Relaxed crystal structures

BaLa2Ir (R3m), relaxed in r2SCAN+rVV10:
{"group": "R3m", "cell": {"a": 4.275, "c": 30.047}, "sites": [["Ba", "3a", 0, 0, 0], ["La", "3a", 0, 0, 0.2182], ["La", "3a", 0, 0, 0.454], ["Ir", "3a", 0, 0, 0.8362]]}

CaTi3Sb4 (Fmmm), relaxed in r2SCAN+rVV10:
{"group": "Fmmm", "cell": {"a": 5.802, "b": 10.123, "c": 24.295}, "sites": [["Ca", "8i", 0, 0, 0.1963], ["Ti", "8i", 0, 0, 0.4104], ["Ti", "16j", 0.25, 0.25, 0.0937], ["Sb", "8i", 0, 0, 0.0668], ["Sb", "8h", 0, 0.3282, 0], ["Sb", "16m", 0, 0.3413, 0.1842]]}

BaTi3SbAs3 (Fmmm), relaxed in r2SCAN+rVV10:
{"group": "Fmmm", "cell": {"a": 5.826, "b": 9.983, "c": 23.912}, "sites": [["Ba", "8i", 0, 0, 0.201], ["Ti", "8i", 0, 0, 0.4179], ["Ti", "16j", 0.25, 0.25, 0.0844], ["Sb", "8i", 0, 0, 0.0616], ["As", "8h", 0, 0.3302, 0], ["As", "16m", 0, 0.3364, 0.1656]]}

BaTiNb2Ge2Sb2 (Fmmm), relaxed in r2SCAN+rVV10:
{"group": "Fmmm", "cell": {"a": 5.79, "b": 9.862, "c": 26.129}, "sites": [["Ba", "8i", 0, 0, 0.1987], ["Ti", "8i", 0, 0, 0.4195], ["Nb", "16j", 0.25, 0.25, 0.0818], ["Ge", "8i", 0, 0, 0.0707], ["Ge", "8h", 0, 0.3359, 0], ["Sb", "16m", 0, 0.3393, 0.1689]]}

BaHf3Sb4 (Fmmm), relaxed in r2SCAN+rVV10:
{"group": "Fmmm", "cell": {"a": 6.175, "b": 10.644, "c": 26.33}, "sites": [["Ba", "8i", 0, 0, 0.1985], ["Hf", "8i", 0, 0, 0.4142], ["Hf", "16j", 0.25, 0.25, 0.0885], ["Sb", "8i", 0, 0, 0.0661], ["Sb", "8h", 0, 0.3291, 0], ["Sb", "16m", 0, 0.3374, 0.1753]]}

Ba2Ti9Sb9 (Cm), relaxed in r2SCAN+rVV10:
{"group": "Cm", "cell": {"a": 10.032, "b": 5.941, "c": 15.844, "beta": 97.05}, "sites": [["Ba", "2a", 0, 0, 0], ["Ba", "2a", 0.4687, 0, 0.8368], ["Sb", "2a", 0.3453, 0, 0.053], ["Sb", "2a", 0.675, 0, 0.0531], ["Ti", "2a", 0.5373, 0, 0.1949], ["Ti", "4b", 0.2878, 0.2499, 0.1946], ["Sb", "2a", 0.0419, 0, 0.216], ["Sb", "2a", 0.4013, 0, 0.3387], ["Sb", "2a", 0.7287, 0, 0.337], ["Ti", "2a", 0.5996, 0, 0.4858], ["Ti", "4b", 0.3411, 0.2497, 0.4772], ["Sb", "2a", 0.0879, 0, 0.4818], ["Ti", "2a", 0.9231, 0, 0.6317], ["Ti", "4b", 0.6784, 0.2514, 0.64], ["Sb", "2a", 0.4305, 0, 0.6237], ["Sb", "2a", 0.1162, 0, 0.7795], ["Sb", "2a", 0.797, 0, 0.7807]]}

CsBaTi5NbSb8 (Fmm2), relaxed in r2SCAN+rVV10:
{"group": "Fmm2", "cell": {"a": 5.902, "b": 10.17, "c": 27.117}, "sites": [["Cs", "4a", 0, 0, 0], ["Ba", "4a", 0, 0, 0.4035], ["Ti", "4a", 0, 0, 0.79], ["Ti", "8b", 0.25, 0.25, 0.1259], ["Ti", "8b", 0.25, 0.25, 0.2909], ["Nb", "4a", 0, 0, 0.6269], ["Sb", "4a", 0, 0, 0.1439], ["Sb", "4a", 0, 0, 0.2699], ["Sb", "8c", 0, 0.1664, 0.8717], ["Sb", "8c", 0, 0.1681, 0.5442], ["Sb", "8c", 0, 0.1702, 0.709]]}

CsBa5Ti17NbSb24 (Fmm2), relaxed in r2SCAN+rVV10:
{"group": "Fmm2", "cell": {"a": 5.918, "b": 10.192, "c": 78.935}, "sites": [["Cs", "4a", 0, 0, 0.0002], ["Sb", "8c", 0, 0.3321, 0.0152], ["Ti", "8b", 0.25, 0.25, 0.0432], ["Nb", "4a", 0, 0, 0.5436], ["Sb", "4a", 0, 0, 0.0494], ["Sb", "8c", 0, 0.3292, 0.0717], ["Sb", "4a", 0, 0, 0.0921], ["Ti", "8b", 0.25, 0.25, 0.0999], ["Ti", "4a", 0, 0, 0.5993], ["Sb", "8c", 0, 0.3364, 0.1275], ["Ba", "4a", 0, 0, 0.1367], ["Ba", "4a", 0, 0, 0.6706], ["Ba", "4a", 0, 0, 0.8012], ["Sb", "8c", 0, 0.3361, 0.68], ["Sb", "8c", 0, 0.3361, 0.7918], ["Ti", "8b", 0.25, 0.25, 0.7077], ["Ti", "8b", 0.25, 0.25, 0.7641], ["Ti", "4a", 0, 0, 0.2082], ["Ti", "4a", 0, 0, 0.2636], ["Sb", "4a", 0, 0, 0.715], ["Sb", "4a", 0, 0, 0.7568], ["Sb", "8c", 0, 0.3312, 0.7359], ["Ba", "4a", 0, 0, 0.335], ["Ba", "4a", 0, 0, 0.4673], ["Sb", "8c", 0, 0.3359, 0.3444], ["Sb", "8c", 0, 0.3332, 0.4562], ["Ti", "8b", 0.25, 0.25, 0.3721], ["Ti", "8b", 0.25, 0.25, 0.4284], ["Ti", "4a", 0, 0, 0.8725], ["Ti", "4a", 0, 0, 0.9282], ["Sb", "4a", 0, 0, 0.3794], ["Sb", "4a", 0, 0, 0.4217], ["Sb", "8c", 0, 0.3321, 0.4003]]}

CsBaTi5NbBi4Sb4 (Fmm2), relaxed in r2SCAN+rVV10:
{"group": "Fmm2", "cell": {"a": 5.944, "b": 10.254, "c": 27.535}, "sites": [["Cs", "4a", 0, 0, 0], ["Ba", "4a", 0, 0, 0.4008], ["Ti", "4a", 0, 0, 0.7885], ["Ti", "8b", 0.25, 0.25, 0.128], ["Ti", "8b", 0.25, 0.25, 0.2895], ["Nb", "4a", 0, 0, 0.629], ["Sb", "4a", 0, 0, 0.143], ["Sb", "4a", 0, 0, 0.2709], ["Bi", "8c", 0, 0.1666, 0.8725], ["Bi", "8c", 0, 0.1681, 0.5437], ["Sb", "8c", 0, 0.1702, 0.7092]]}

CsBa5Ti17NbSb24 (Fmm2), relaxed in r2SCAN+rVV10:
{"group": "Fmm2", "cell": {"a": 17.766, "b": 10.193, "c": 26.26}, "sites": [["Cs", "4a", 0, 0, 0.2074], ["Ba", "8d", 0.3335, 0, 0.1982], ["Ba", "4a", 0, 0, 0.8033], ["Ba", "8d", 0.336, 0, 0.8013], ["Sb", "8c", 0, 0.3351, 0.1698], ["Sb", "16e", 0.3316, 0.334, 0.1681], ["Sb", "8c", 0, 0.332, 0.8334], ["Sb", "16e", 0.3327, 0.3363, 0.8315], ["Ti", "8b", 0.25, 0.25, 0.084], ["Ti", "16e", 0.0824, 0.2512, 0.0856], ["Ti", "8b", 0.25, 0.25, 0.9153], ["Ti", "16e", 0.0842, 0.2491, 0.9155], ["Nb", "4a", 0, 0, 0.5838], ["Ti", "8d", 0.3334, 0, 0.584], ["Ti", "4a", 0, 0, 0.4167], ["Ti", "8d", 0.333, 0, 0.4164], ["Sb", "4a", 0, 0, 0.0651], ["Sb", "8d", 0.333, 0, 0.0635], ["Sb", "4a", 0, 0, 0.9382], ["Sb", "8d", 0.3334, 0, 0.9365], ["Sb", "8c", 0, 0.3284, -0.0004], ["Sb", "16e", 0.3338, 0.3317, 0.0003]]}
